Relaxed point defects in ZrMo2O8 (P-31c)

Each is one defect in a periodic cell, named by the atoms that it adds and removes. Nearby atoms may have rearranged, and its site needn't be the most stable one. Unless it was free, the lattice is the bulk crystal's, which may come from another functional.

One O vacancy (Mo12O47Zr6, charge +2), loosely relaxed in r2SCAN+rVV10:
65
Lattice="-5.0604 -8.7648 0 -10.1207 0 0 0 0 -11.394" pbc="T T T"
Zr -4.965 -2.714 -11.237
O -8.378 -5.708 -10.704
O -11.025 -4.31 -10.619
O -10.817 -7.317 -10.532
O -5.832 -7.142 -10.349
O -13.461 -8.74 -10.209
O -0.954 -1.353 -10.186
O -5.892 -1.369 -9.966
O -3.374 -2.892 -9.936
Mo -11.762 -8.568 -9.655
Mo -11.716 -2.955 -9.679
Mo -7.344 -6.609 -9.623
O -8.326 -8.133 -9.063
O -13.009 -6.113 -9.083
O -8.853 -3.142 -9.12
O -6.998 -5.656 -8.27
O -11.651 -8.351 -7.972
O -11.493 -3.177 -8.012
Mo -13.366 -5.945 -7.424
Mo -8.565 -3.039 -7.449
Mo -8.465 -8.69 -7.289
O -4.185 -4.441 -7.216
O -6.799 -2.894 -7.204
O -4.227 -1.45 -7.219
O -4.269 -7.317 -6.881
O -9.277 -1.514 -6.837
O -1.772 -0.101 -6.73
O -9.216 -4.469 -6.562
O -11.855 -5.848 -6.47
O -9.258 -7.434 -6.401
Zr -5.11 -3.016 -6.008
Zr -10.012 -0.032 -5.595
Zr -10.165 -5.784 -5.275
O -6.001 -4.445 -4.901
O -3.331 -2.924 -4.922
O -5.8 -1.441 -4.834
O -5.938 -7.357 -4.461
O -13.436 -8.762 -4.42
O -10.912 -1.506 -4.446
O -10.948 -7.375 -4.177
O -8.404 -5.878 -4.163
O -11.01 -4.349 -4.124
Mo -6.642 -5.809 -3.929
Mo -1.849 -2.842 -3.936
Mo -6.664 -0.187 -3.899
O -3.309 -0.262 -3.55
O -3.798 -5.452 -3.407
O -7.845 -2.762 -3.325
O -6.356 -5.598 -2.261
O -2.207 -2.67 -2.278
O -6.595 -0.475 -2.221
Mo -3.324 -0.033 -1.868
Mo -3.617 -5.749 -1.744
Mo -8.255 -2.925 -1.685
O -9.286 -4.366 -1.575
O -9.224 -7.275 -1.536
O -11.967 -5.835 -1.475
O -14.328 -7.375 -1.323
O -6.741 -8.667 -1.218
O -9.28 -1.542 -1.183
O -4.245 -1.349 -1.005
O -4.284 -4.447 -0.698
O -6.817 -3.117 -0.62
Zr -10.235 -5.794 -0.421
Zr -10.05 -0.034 -0.047

One Zr vacancy (Mo12O48Zr5, charge -4), loosely relaxed in r2SCAN+rVV10:
65
Lattice="-5.0604 -8.7648 0 -10.1207 0 0 0 0 -11.394" pbc="T T T"
O -11.003 -7.286 -10.633
O -8.434 -5.886 -10.637
O -10.932 -4.36 -10.637
O -5.816 -7.272 -10.209
O -0.918 -1.406 -10.216
O -8.438 -0.101 -10.225
Mo -11.88 -8.455 -9.557
Mo -6.981 -6.066 -9.56
Mo -11.501 -3.015 -9.559
O -6.164 -4.601 -9.447
O -3.056 -3.04 -9.438
O -5.952 -1.124 -9.434
O -8.507 -8.489 -9.205
O -13.23 -5.907 -9.208
O -8.624 -3.124 -9.205
O -12.092 -7.868 -7.898
O -7.385 -6.524 -7.895
O -10.892 -3.129 -7.9
Mo -8.389 -8.549 -7.505
Mo -13.331 -5.985 -7.51
Mo -8.638 -2.99 -7.507
O -4.175 -4.512 -7.097
O -6.879 -2.889 -7.099
O -4.114 -1.361 -7.1
O -4.347 -7.24 -6.879
O -9.161 -1.375 -6.886
O -1.668 -0.135 -6.888
O -9.472 -7.406 -6.625
O -11.796 -5.621 -6.632
O -9.088 -4.497 -6.624
Zr -5.058 -2.919 -6.129
Zr -5.059 -8.762 -5.681
Zr -10.12 -5.841 -5.427
O -6.028 -4.296 -4.88
O -3.389 -3.07 -4.872
O -5.765 -1.394 -4.878
O -13.504 -8.686 -4.461
O -5.968 -7.353 -4.46
O -10.891 -1.489 -4.466
O -11.049 -7.388 -4.369
O -8.319 -5.869 -4.368
O -10.999 -4.264 -4.373
Mo -6.564 -5.728 -3.956
Mo -1.876 -2.816 -3.954
Mo -6.739 -0.214 -3.955
O -4.121 -5.585 -3.417
O -7.83 -2.403 -3.413
O -3.22 -0.778 -3.416
O -6.604 -5.502 -2.273
O -2.04 -2.964 -2.27
O -6.525 -0.291 -2.272
Mo -3.516 -5.781 -1.775
Mo -8.316 -2.825 -1.773
Mo -3.353 -0.154 -1.773
O -9.313 -7.339 -1.674
O -11.82 -5.803 -1.679
O -9.233 -4.395 -1.675
O -6.736 -8.596 -1.197
O -14.204 -7.392 -1.197
O -9.437 -1.53 -1.209
O -4.142 -4.582 -0.772
O -6.973 -2.865 -0.756
O -4.068 -1.301 -0.767
Zr -10.121 -5.842 -0.48
Zr -5.061 -8.764 -0.022

One Zr vacancy (Mo12O48Zr5, charge -3, atomic moments summing to 0.8 μB), loosely relaxed in r2SCAN+rVV10:
65
Lattice="-5.0604 -8.7648 0 -10.1207 0 0 0 0 -11.394" pbc="T T T"
O -10.978 -7.274 -10.506
O -8.442 -5.851 -10.519
O -10.946 -4.378 -10.522
O -5.823 -7.263 -10.321
O -0.924 -1.406 -10.318
O -8.445 -0.081 -10.306
Mo -11.933 -8.455 -9.521
Mo -6.942 -6.091 -9.536
Mo -11.494 -2.965 -9.537
O -6.139 -4.615 -9.429
O -3.051 -3.017 -9.423
O -5.991 -1.117 -9.417
O -8.313 -8.496 -9.236
O -13.343 -6.071 -9.234
O -8.712 -2.942 -9.238
O -7.262 -6.57 -7.856
O -10.909 -3 -7.857
O -12.195 -7.94 -7.836
Mo -8.328 -8.564 -7.529
Mo -13.371 -6.044 -7.529
Mo -8.667 -2.926 -7.532
O -4.177 -4.531 -7.178
O -6.896 -2.882 -7.184
O -4.108 -1.359 -7.193
O -9.151 -1.367 -6.755
O -1.677 -0.156 -6.75
O -9.467 -7.411 -6.732
O -4.37 -7.231 -6.747
O -11.799 -5.612 -6.745
O -9.085 -4.496 -6.742
Zr -5.061 -2.925 -6.259
Zr -10.122 -5.835 -5.569
Zr -5.06 -8.763 -5.549
O -5.987 -4.348 -5.005
O -3.367 -3.001 -5.002
O -5.833 -1.406 -5.007
O -11.018 -7.352 -4.428
O -8.364 -5.858 -4.424
O -10.986 -4.301 -4.43
O -13.478 -8.74 -4.342
O -5.941 -7.307 -4.338
O -10.949 -1.482 -4.337
Mo -6.628 -5.678 -4.006
Mo -1.895 -2.892 -4.003
Mo -6.661 -0.184 -4.01
O -3.983 -5.407 -3.385
O -7.745 -2.617 -3.38
O -3.447 -0.757 -3.38
O -6.618 -5.316 -2.344
O -2.206 -3.074 -2.342
O -6.352 -0.378 -2.349
Mo -3.493 -5.715 -1.726
Mo -8.251 -2.89 -1.717
Mo -3.422 -0.176 -1.72
O -11.814 -5.827 -1.554
O -9.254 -4.385 -1.551
O -9.286 -7.327 -1.546
O -6.749 -8.694 -1.3
O -14.263 -7.339 -1.299
O -9.322 -1.511 -1.281
O -4.153 -4.561 -0.667
O -6.913 -2.908 -0.663
O -4.09 -1.322 -0.656
Zr -10.121 -5.845 -0.351
Zr -15.177 -8.764 -0.108

One interstitial O atom (Mo12O49Zr6, charge -2), loosely relaxed in r2SCAN+rVV10:
67
Lattice="-5.0604 -8.7648 0 -10.1207 0 0 0 0 -11.394" pbc="T T T"
Zr -5.137 -2.88 -10.95
O -6.11 -7.29 -10.603
O -8.284 -5.673 -10.549
O -10.695 -7.388 -10.363
O -10.979 -4.397 -10.356
O -0.934 -1.451 -10.438
O -13.572 -8.675 -10.284
O -6.088 -1.298 -10.074
O -3.342 -2.952 -9.865
O -6.111 -4.249 -9.787
Mo -11.909 -8.498 -9.576
Mo -6.753 -5.943 -9.577
Mo -11.689 -2.919 -9.64
O -8.323 -8.626 -9.175
O -8.844 -2.848 -9.124
O -12.628 -6.449 -9.022
O -5.01 -6.199 -8.591
O -7.479 -6.326 -8.055
O -11.411 -2.842 -7.963
O -11.855 -8.708 -7.892
Mo -3.498 -6.009 -7.629
Mo -8.331 -8.546 -7.474
Mo -8.55 -2.895 -7.443
O -3.98 -4.25 -7.292
O -6.776 -2.938 -7.233
O -4.037 -1.339 -7.048
O -6.674 -8.661 -6.751
O -9.484 -7.353 -6.77
O -9.263 -4.36 -6.722
O -9.195 -1.429 -6.653
O -11.992 -5.696 -6.574
O -14.128 -7.302 -6.456
Zr -4.977 -2.949 -6.138
Zr -10.327 -5.835 -5.637
Zr -15.155 -8.734 -5.466
O -5.917 -4.459 -5.038
O -5.942 -1.45 -4.958
O -3.373 -2.976 -4.818
O -8.443 -5.864 -4.462
O -11.019 -7.339 -4.336
O -5.961 -7.293 -4.299
O -10.931 -4.341 -4.266
O -0.894 -1.49 -4.336
O -8.429 -0.07 -4.2
Mo -6.742 -5.698 -4.035
Mo -6.66 -0.17 -3.955
Mo -1.844 -2.942 -3.906
O -7.987 -2.908 -3.455
O -3.641 -0.474 -3.409
O -3.586 -5.358 -3.328
O -6.632 -5.34 -2.368
O -6.402 -0.463 -2.291
O -2.141 -2.935 -2.221
Mo -8.275 -2.947 -1.773
Mo -3.436 -5.686 -1.665
Mo -3.437 -0.155 -1.746
O -1.679 -0.054 -1.456
O -14.307 -7.28 -1.357
O -9.207 -7.313 -1.401
O -9.329 -4.333 -1.416
O -11.829 -5.858 -1.263
O -9.2 -1.482 -1.319
O -6.744 -2.989 -0.859
O -4.241 -4.445 -0.669
O -4.156 -1.438 -0.74
Zr -5.071 -8.749 -0.183
Zr -10.032 -5.862 -0.139

One interstitial O atom (Mo12O49Zr6, charge -3, atomic moments summing to 0.9 μB), loosely relaxed in r2SCAN+rVV10:
67
Lattice="-5.0604 -8.7648 0 -10.1207 0 0 0 0 -11.394" pbc="T T T"
Zr -5.161 -2.936 -10.938
O -6.089 -7.291 -10.652
O -8.268 -5.711 -10.535
O -0.922 -1.45 -10.472
O -13.558 -8.673 -10.343
O -10.705 -7.391 -10.345
O -10.971 -4.384 -10.344
O -6.08 -1.317 -10.061
O -3.334 -2.942 -9.878
O -6.12 -4.243 -9.803
Mo -11.684 -2.901 -9.652
Mo -11.914 -8.519 -9.604
Mo -6.678 -5.997 -9.471
O -8.289 -8.644 -9.173
O -12.664 -6.417 -9.053
O -8.843 -2.821 -9.12
O -5.049 -6.228 -8.556
O -7.552 -6.357 -8.005
O -11.407 -2.809 -7.97
O -11.917 -8.693 -7.909
Mo -13.572 -6.014 -7.614
Mo -8.333 -8.511 -7.475
Mo -8.564 -2.889 -7.439
O -4.007 -4.251 -7.293
O -6.794 -2.945 -7.216
O -4.04 -1.315 -7.047
O -9.548 -7.371 -6.775
O -6.698 -8.646 -6.71
O -9.286 -4.356 -6.725
O -9.201 -1.425 -6.637
O -11.986 -5.695 -6.547
O -14.156 -7.294 -6.433
Zr -4.963 -2.942 -6.167
Zr -10.312 -5.84 -5.62
Zr -15.15 -8.719 -5.457
O -5.895 -4.464 -5.035
O -5.952 -1.452 -4.964
O -3.371 -2.969 -4.826
O -8.429 -5.871 -4.482
O -11.015 -7.337 -4.315
O -5.947 -7.287 -4.262
O -10.921 -4.334 -4.263
O -0.906 -1.492 -4.337
O -8.42 -0.063 -4.193
Mo -6.729 -5.689 -4.033
Mo -1.85 -2.945 -3.903
Mo -6.653 -0.174 -3.949
O -7.994 -2.918 -3.484
O -3.683 -0.485 -3.422
O -3.507 -5.327 -3.332
O -6.633 -5.314 -2.371
O -6.406 -0.478 -2.284
O -2.149 -2.928 -2.217
Mo -8.281 -2.939 -1.794
Mo -3.462 -0.173 -1.754
Mo -3.391 -5.691 -1.668
O -1.697 -0.068 -1.494
O -14.279 -7.289 -1.414
O -9.216 -7.329 -1.399
O -9.329 -4.326 -1.42
O -9.209 -1.479 -1.359
O -11.807 -5.86 -1.235
O -6.752 -2.971 -0.882
O -4.226 -4.465 -0.668
O -4.168 -1.45 -0.74
Zr -5.098 -8.71 -0.218
Zr -9.935 -5.852 -0.08

One interstitial Zr atom (Mo12O48Zr7, charge +4), loosely relaxed in r2SCAN+rVV10:
67
Lattice="-5.0604 -8.7648 0 -10.1207 0 0 0 0 -11.394" pbc="T T T"
Zr -5.061 -2.919 -11.086
O -11.001 -7.368 -10.659
O -8.36 -5.842 -10.652
O -10.997 -4.328 -10.64
O -5.832 -7.432 -9.986
O -10.89 -1.342 -9.992
O -8.573 -0.001 -9.986
O -5.888 -4.488 -9.938
O -3.289 -2.86 -9.933
O -5.997 -1.42 -9.925
Mo -11.78 -8.6 -9.668
Mo -6.897 -5.906 -9.67
Mo -11.678 -3.028 -9.666
O -8.61 -8.271 -9.079
O -12.975 -5.931 -9.08
O -8.774 -3.308 -9.078
Zr -10.119 -0.009 -8.545
O -11.626 -8.266 -8.015
O -7.259 -5.926 -8.016
O -11.475 -3.314 -8.009
Mo -8.458 -8.599 -7.424
Mo -13.338 -5.903 -7.426
Mo -8.561 -3.022 -7.422
O -4.23 -4.488 -7.164
O -6.827 -2.864 -7.163
O -4.12 -1.418 -7.16
O -6.604 -8.76 -7.102
O -14.405 -7.428 -7.108
O -9.345 -1.337 -7.093
O -9.239 -7.362 -6.443
O -11.879 -5.844 -6.438
O -9.24 -4.322 -6.445
Zr -5.058 -2.923 -6.007
Zr -5.058 -8.76 -5.38
Zr -10.12 -5.841 -5.281
O -5.991 -4.358 -4.878
O -3.354 -3.015 -4.871
O -5.832 -1.401 -4.873
O -13.442 -8.716 -4.468
O -5.968 -7.284 -4.46
O -10.954 -1.523 -4.475
O -10.946 -7.349 -4.144
O -8.403 -5.806 -4.141
O -11.008 -4.373 -4.14
Mo -6.651 -5.689 -3.907
Mo -1.865 -2.913 -3.91
Mo -6.66 -0.161 -3.911
O -3.743 -5.496 -3.45
O -7.938 -2.78 -3.451
O -3.494 -0.496 -3.449
O -6.382 -5.478 -2.246
O -2.172 -2.775 -2.248
O -6.621 -0.497 -2.249
Mo -3.468 -5.685 -1.788
Mo -8.254 -2.909 -1.789
Mo -3.457 -0.155 -1.788
O -9.294 -7.343 -1.563
O -11.836 -5.801 -1.556
O -9.234 -4.366 -1.555
O -6.796 -8.716 -1.227
O -14.272 -7.273 -1.215
O -9.293 -1.518 -1.239
O -4.126 -4.339 -0.838
O -6.771 -3.004 -0.82
O -4.283 -1.392 -0.821
Zr -10.117 -5.841 -0.417
Zr -5.059 -8.762 -0.315

One interstitial Mo atom (Mo13O48Zr6, charge +6), loosely relaxed in r2SCAN+rVV10:
67
Lattice="-5.0604 -8.7648 0 -10.1207 0 0 0 0 -11.394" pbc="T T T"
Zr -5.062 -8.763 -11.245
O -10.943 -7.403 -10.696
O -8.36 -5.777 -10.695
O -11.067 -4.347 -10.692
O -5.878 -7.169 -10.052
O -0.973 -1.503 -10.055
O -8.33 -0.086 -10.062
O -5.856 -4.189 -9.75
O -3.571 -2.979 -9.76
O -5.758 -1.603 -9.758
Mo -11.69 -8.621 -9.679
Mo -6.936 -5.818 -9.673
Mo -11.743 -3.09 -9.673
O -8.677 -8.229 -9.06
O -12.905 -5.91 -9.05
O -8.787 -3.413 -9.056
Mo -5.067 -2.923 -8.549
O -11.561 -8.224 -8.045
O -7.344 -5.898 -8.038
O -11.472 -3.407 -8.039
Mo -8.547 -8.622 -7.424
Mo -13.313 -5.813 -7.417
Mo -8.507 -3.096 -7.423
O -4.268 -4.183 -7.343
O -6.557 -2.971 -7.347
O -4.366 -1.6 -7.341
O -4.241 -7.167 -7.028
O -9.152 -1.505 -7.046
O -1.788 -0.092 -7.038
O -9.297 -7.406 -6.408
O -11.884 -5.777 -6.401
O -9.182 -4.348 -6.397
Zr -10.119 -0.002 -5.848
Zr -5.051 -2.919 -5.486
Zr -10.121 -5.849 -5.197
O -13.515 -8.642 -4.669
O -6.008 -7.404 -4.658
O -6.024 -4.422 -4.74
O -3.278 -3.017 -4.708
O -10.831 -1.513 -4.668
O -5.858 -1.342 -4.696
O -11.04 -7.315 -4.087
O -8.388 -5.908 -4.093
O -10.919 -4.322 -4.079
Mo -6.628 -5.928 -3.893
Mo -1.661 -2.786 -3.882
Mo -6.878 -0.063 -3.877
O -3.804 -5.903 -3.493
O -8.25 -2.521 -3.475
O -3.105 -0.335 -3.486
O -6.311 -5.884 -2.228
O -1.846 -2.523 -2.218
O -7.014 -0.342 -2.209
Mo -3.495 -5.927 -1.825
Mo -8.447 -2.775 -1.809
Mo -3.242 -0.044 -1.822
O -9.2 -7.292 -1.624
O -11.855 -5.908 -1.615
O -9.311 -4.309 -1.609
O -6.725 -8.625 -1.033
O -14.245 -7.384 -1.035
O -4.092 -4.405 -1.004
O -6.841 -3.009 -0.964
O -9.413 -1.5 -1.04
O -4.254 -1.329 -1
Zr -10.126 -5.839 -0.506
Zr -5.052 -2.914 -0.219

One interstitial Mo atom (Mo13O48Zr6, charge +5, atomic moments summing to 1 μB), loosely relaxed in r2SCAN+rVV10:
67
Lattice="-5.0604 -8.7648 0 -10.1207 0 0 0 0 -11.394" pbc="T T T"
Zr -5.061 -8.764 -11.229
O -10.94 -7.405 -10.697
O -8.358 -5.773 -10.696
O -11.065 -4.352 -10.69
O -8.337 -0.093 -10.057
O -5.869 -7.174 -10.046
O -0.974 -1.496 -10.05
O -5.876 -4.215 -9.79
O -3.535 -2.986 -9.797
O -5.768 -1.572 -9.799
Mo -11.694 -8.621 -9.675
Mo -6.933 -5.822 -9.668
Mo -11.737 -3.091 -9.668
O -8.675 -8.227 -9.066
O -12.905 -5.911 -9.056
O -8.786 -3.409 -9.061
Mo -5.063 -2.922 -8.549
O -11.564 -8.224 -8.04
O -7.342 -5.899 -8.032
O -11.469 -3.405 -8.032
Mo -8.544 -8.616 -7.43
Mo -13.313 -5.816 -7.422
Mo -8.508 -3.092 -7.426
O -4.246 -4.207 -7.301
O -6.588 -2.977 -7.306
O -4.354 -1.566 -7.305
O -4.25 -7.17 -7.034
O -9.149 -1.495 -7.05
O -1.783 -0.097 -7.043
O -9.3 -7.403 -6.409
O -11.884 -5.774 -6.401
O -9.179 -4.348 -6.397
Zr -10.12 -0.001 -5.865
Zr -5.056 -2.92 -5.524
Zr -10.121 -5.847 -5.218
O -13.513 -8.644 -4.683
O -6.006 -7.397 -4.673
O -6.01 -4.417 -4.73
O -3.293 -3.003 -4.708
O -10.838 -1.511 -4.682
O -5.865 -1.357 -4.696
O -11.036 -7.315 -4.101
O -8.388 -5.902 -4.104
O -10.928 -4.322 -4.095
Mo -6.627 -5.925 -3.903
Mo -1.67 -2.785 -3.896
Mo -6.875 -0.064 -3.892
O -3.798 -5.91 -3.481
O -8.261 -2.522 -3.468
O -3.105 -0.331 -3.474
O -6.316 -5.892 -2.235
O -1.842 -2.525 -2.229
O -7.017 -0.333 -2.221
Mo -3.493 -5.923 -1.81
Mo -8.445 -2.776 -1.8
Mo -3.246 -0.053 -1.807
O -9.205 -7.302 -1.608
O -11.853 -5.903 -1.602
O -9.306 -4.312 -1.599
O -6.728 -8.632 -1.018
O -14.245 -7.381 -1.019
O -4.108 -4.402 -1.005
O -6.83 -2.998 -0.974
O -9.408 -1.502 -1.026
O -4.249 -1.349 -0.999
Zr -10.124 -5.841 -0.486
Zr -5.056 -2.918 -0.181

O in place of one Zr atom (Mo12O49Zr5, charge -2), loosely relaxed in r2SCAN+rVV10:
66
Lattice="-5.0604 -8.7648 0 -10.1207 0 0 0 0 -11.394" pbc="T T T"
O -10.896 -7.615 -10.851
O -8.397 -5.932 -10.654
O -11.009 -1.581 -10.518
O -10.892 -4.601 -10.433
O -8.299 -0.297 -10.34
O -5.821 -7.452 -10.198
O -5.784 -1.879 -10.042
Mo -6.603 -0.154 -9.918
Mo -6.958 -6.168 -9.57
O -6.098 -4.726 -9.559
Mo -11.479 -3.082 -9.609
O -3.035 -3.144 -9.595
O -8.442 -8.433 -9.167
O -8.756 -2.916 -9.185
O -13.252 -6.281 -9.051
O -11.568 -8.569 -8.269
O -7.33 -6.481 -7.872
O -11.017 -2.99 -7.904
Mo -8.386 -8.48 -7.454
Mo -8.728 -2.865 -7.478
Mo -13.454 -5.903 -7.411
O -4.244 -4.369 -7.263
O -6.944 -2.793 -7.17
O -4.141 -1.303 -7.161
O -9.163 -4.418 -6.674
O -9.259 -1.323 -6.711
O -1.722 -0.031 -6.678
O -9.475 -7.346 -6.594
O -4.275 -7.197 -6.619
O -11.85 -5.775 -6.637
Zr -5.119 -2.82 -6.21
Zr -5.138 -8.709 -5.429
Zr -10.117 -5.744 -5.428
O -5.999 -4.317 -5.006
O -3.44 -3.009 -4.969
O -5.895 -1.307 -4.97
O -8.315 -5.741 -4.378
O -11.077 -4.207 -4.425
O -13.483 -8.68 -4.295
O -10.942 -1.451 -4.258
O -10.982 -7.261 -4.249
O -6.004 -7.24 -4.223
Mo -6.589 -5.554 -3.89
Mo -1.995 -2.803 -3.941
Mo -6.676 -0.088 -3.936
O -7.823 -2.689 -3.376
O -3.314 -0.84 -3.376
O -4.252 -5.448 -3.222
O -6.774 -5.001 -2.257
O -2.276 -3.114 -2.296
O -6.437 -0.448 -2.286
Mo -3.199 -0.035 -1.818
O -9.165 -7.229 -1.74
Mo -8.222 -2.97 -1.744
O -11.802 -5.758 -1.591
Mo -3.514 -5.701 -1.643
O -9.356 -4.312 -1.592
O -6.503 -8.511 -1.47
O -9.19 -1.56 -1.338
O -14.098 -7.361 -1.106
O -3.751 -1.038 -0.581
O -4.158 -4.61 -0.531
Zr -10.127 -5.913 -0.434
O -6.993 -2.961 -0.279
O -5.974 -1.983 -0.075
Zr -10.102 -0.025 -0.093

O in place of one Zr atom (Mo12O49Zr5, charge -4), loosely relaxed in r2SCAN+rVV10:
66
Lattice="-5.0604 -8.7648 0 -10.1207 0 0 0 0 -11.394" pbc="T T T"
O -11.001 -7.343 -10.75
Zr -5.033 -2.925 -10.754
O -8.433 -5.81 -10.68
O -11.016 -4.339 -10.639
O -5.952 -7.164 -10.336
O -1.013 -1.514 -10.26
O -8.318 -0.033 -10.046
Mo -6.936 -5.974 -9.662
Mo -11.779 -8.525 -9.603
O -5.974 -4.441 -9.624
Mo -11.616 -2.988 -9.603
O -3.313 -2.97 -9.573
O -5.908 -1.389 -9.619
O -8.599 -8.491 -9.153
O -8.646 -3.163 -9.178
O -13.099 -5.894 -9.149
O -11.84 -7.895 -7.951
O -7.327 -6.476 -8.01
O -10.98 -3.09 -7.952
Mo -8.337 -8.565 -7.475
Mo -13.239 -6.037 -7.462
Mo -8.656 -3.047 -7.481
O -4.186 -4.608 -7.095
O -6.871 -3.039 -7.144
O -4.058 -1.391 -7.079
O -1.59 -0.109 -6.912
O -14.287 -7.364 -6.833
O -9.125 -1.463 -6.753
O -9.169 -4.529 -6.609
O -9.327 -7.423 -6.507
O -11.757 -5.646 -6.539
Zr -5.048 -2.981 -6.192
Zr -10.093 -0.019 -5.602
Zr -10.06 -5.9 -5.323
O -5.932 -1.39 -5.097
O -3.352 -3.127 -4.962
O -5.975 -4.253 -4.82
O -5.932 -7.306 -4.491
O -0.888 -1.497 -4.464
O -11.097 -7.463 -4.395
O -13.521 -8.746 -4.28
O -8.247 -5.82 -4.34
O -10.95 -4.328 -4.269
Mo -1.889 -2.905 -3.974
Mo -6.486 -5.691 -3.884
Mo -6.723 -0.312 -3.944
O -3.629 -0.787 -3.491
O -4.21 -5.553 -3.283
O -7.663 -2.349 -3.287
O -2.246 -2.943 -2.318
O -6.127 -0.409 -2.305
O -6.628 -5.439 -2.208
Mo -3.862 -0.229 -1.858
O -5.935 -8.692 -1.681
O -9.426 -7.22 -1.735
Mo -3.511 -5.673 -1.651
O -11.825 -5.643 -1.696
O -9.248 -4.261 -1.612
Mo -8.142 -2.82 -1.638
O -2.158 0 -1.461
O -13.993 -7.195 -1.04
O -8.996 -1.525 -1.005
O -6.714 -3.046 -0.568
O -4.316 -1.476 -0.579
Zr -10.13 -5.788 -0.487
O -4.17 -4.419 -0.526

O in place of one Zr atom (Mo12O49Zr5, charge -3, atomic moments summing to 0.8 μB), loosely relaxed in r2SCAN+rVV10:
66
Lattice="-5.0604 -8.7648 0 -10.1207 0 0 0 0 -11.394" pbc="T T T"
O -10.929 -7.352 -10.803
O -8.433 -5.838 -10.724
O -10.999 -4.247 -10.7
Zr -5.081 -2.975 -10.694
O -6.003 -7.231 -10.249
O -13.316 -8.741 -10.121
O -0.991 -1.476 -10.061
Mo -6.975 -6.004 -9.655
Mo -11.726 -8.514 -9.643
O -5.948 -4.491 -9.625
Mo -11.641 -2.984 -9.557
O -3.346 -2.92 -9.577
O -5.927 -1.41 -9.599
O -8.753 -8.485 -9.137
O -12.945 -5.722 -9.135
O -8.596 -3.381 -9.137
O -11.818 -7.837 -8.006
O -7.435 -6.473 -8.016
O -11.004 -3.214 -7.932
Mo -8.385 -8.597 -7.48
Mo -13.151 -6.04 -7.475
Mo -8.588 -3.113 -7.458
O -6.811 -3.068 -7.118
O -4.049 -1.44 -7.068
O -14.271 -7.379 -6.993
O -4.118 -4.634 -7.029
O -1.601 -0.128 -7.017
O -9.1 -1.48 -6.895
O -11.72 -5.703 -6.465
O -9.133 -4.52 -6.494
O -9.339 -7.495 -6.44
Zr -4.992 -3.038 -6.135
Zr -10.083 -0.021 -5.771
Zr -10.011 -5.945 -5.267
O -5.878 -1.387 -5.059
O -3.312 -3.091 -4.876
O -5.979 -4.237 -4.751
O -5.833 -7.301 -4.607
O -10.928 -1.539 -4.575
O -13.497 -8.759 -4.428
O -11.088 -7.499 -4.329
O -8.187 -5.899 -4.31
O -10.898 -4.397 -4.197
Mo -1.778 -2.926 -3.979
Mo -6.75 -0.341 -3.961
Mo -6.425 -5.742 -3.883
O -3.613 -0.686 -3.371
O -4.168 -5.563 -3.319
O -7.677 -2.262 -3.26
O -2.082 -2.841 -2.317
O -6.135 -0.399 -2.264
O -6.384 -8.521 -2.164
O -6.545 -5.551 -2.195
O -9.384 -7.167 -1.772
Mo -4.102 -0.18 -1.816
O -11.864 -5.7 -1.652
Mo -3.557 -5.664 -1.654
O -9.197 -4.264 -1.643
Mo -8.198 -2.754 -1.623
O -2.197 -0.058 -1.209
O -9.181 -1.52 -1.054
O -14.164 -7.14 -1.029
O -4.195 -4.32 -0.611
Zr -10.161 -5.701 -0.453
O -6.772 -2.919 -0.534
O -4.341 -1.391 -0.53

O in place of one Mo atom (Mo11O49Zr6, charge +2), loosely relaxed in r2SCAN+rVV10:
66
Lattice="-5.0604 -8.7648 0 -10.1207 0 0 0 0 -11.394" pbc="T T T"
Zr -5.123 -2.897 -11.084
O -11.031 -4.29 -10.564
O -10.888 -7.32 -10.398
O -5.871 -7.18 -10.373
O -8.41 -5.667 -10.391
O -1.006 -1.422 -10.434
O -13.51 -8.76 -10.319
O -5.955 -1.392 -9.927
O -5.919 -4.392 -9.804
O -3.325 -2.971 -9.829
Mo -11.703 -2.914 -9.744
Mo -11.862 -8.61 -9.617
Mo -6.83 -5.897 -9.586
O -8.151 -8.096 -9.058
O -13.162 -6.23 -9.061
O -8.564 -2.968 -8.984
O -11.189 -2.978 -7.969
O -11.885 -8.414 -7.924
O -6.91 -6.053 -7.848
Mo -9.343 -2.95 -7.467
Mo -8.254 -8.571 -7.417
Mo -13.328 -6.019 -7.379
O -4.149 -1.37 -7.369
O -4.069 -4.45 -7.183
O -7.008 -3.135 -6.888
O -1.595 -0.172 -6.792
O -4.225 -7.271 -6.661
O -11.729 -5.852 -6.557
O -9.143 -1.44 -6.64
O -9.271 -4.456 -6.494
O -9.106 -7.369 -6.434
O -6.649 -4.245 -6.346
Zr -4.795 -2.81 -6.185
Zr -5.143 -8.6 -5.287
Zr -10.122 -5.94 -5.321
O -5.925 -1.628 -4.963
O -3.295 -2.941 -4.929
O -6.135 -7.384 -4.325
O -10.929 -1.613 -4.325
O -8.363 -0.015 -4.265
O -10.904 -7.505 -4.236
O -10.928 -4.445 -4.142
O -7.109 -5.574 -4.018
O -8.408 -5.883 -3.853
Mo -1.806 -2.985 -3.868
Mo -6.656 -0.309 -3.931
O -3.507 -5.307 -3.44
O -8.045 -2.773 -3.442
O -3.599 -0.549 -3.391
O -6.591 -5.102 -2.976
O -6.49 -0.625 -2.268
O -2.14 -2.88 -2.204
Mo -3.42 -5.675 -1.785
Mo -8.308 -2.908 -1.766
Mo -3.377 -0.18 -1.751
O -4.218 -7.254 -1.457
O -9.208 -7.358 -1.389
O -11.821 -5.863 -1.358
O -9.296 -4.349 -1.435
O -1.645 -0.009 -1.387
O -9.248 -1.49 -1.233
O -4.225 -4.418 -0.801
O -6.761 -3.074 -0.849
O -4.11 -1.433 -0.701
Zr -10.06 -5.907 -0.267
Zr -5.002 -8.656 -0.209
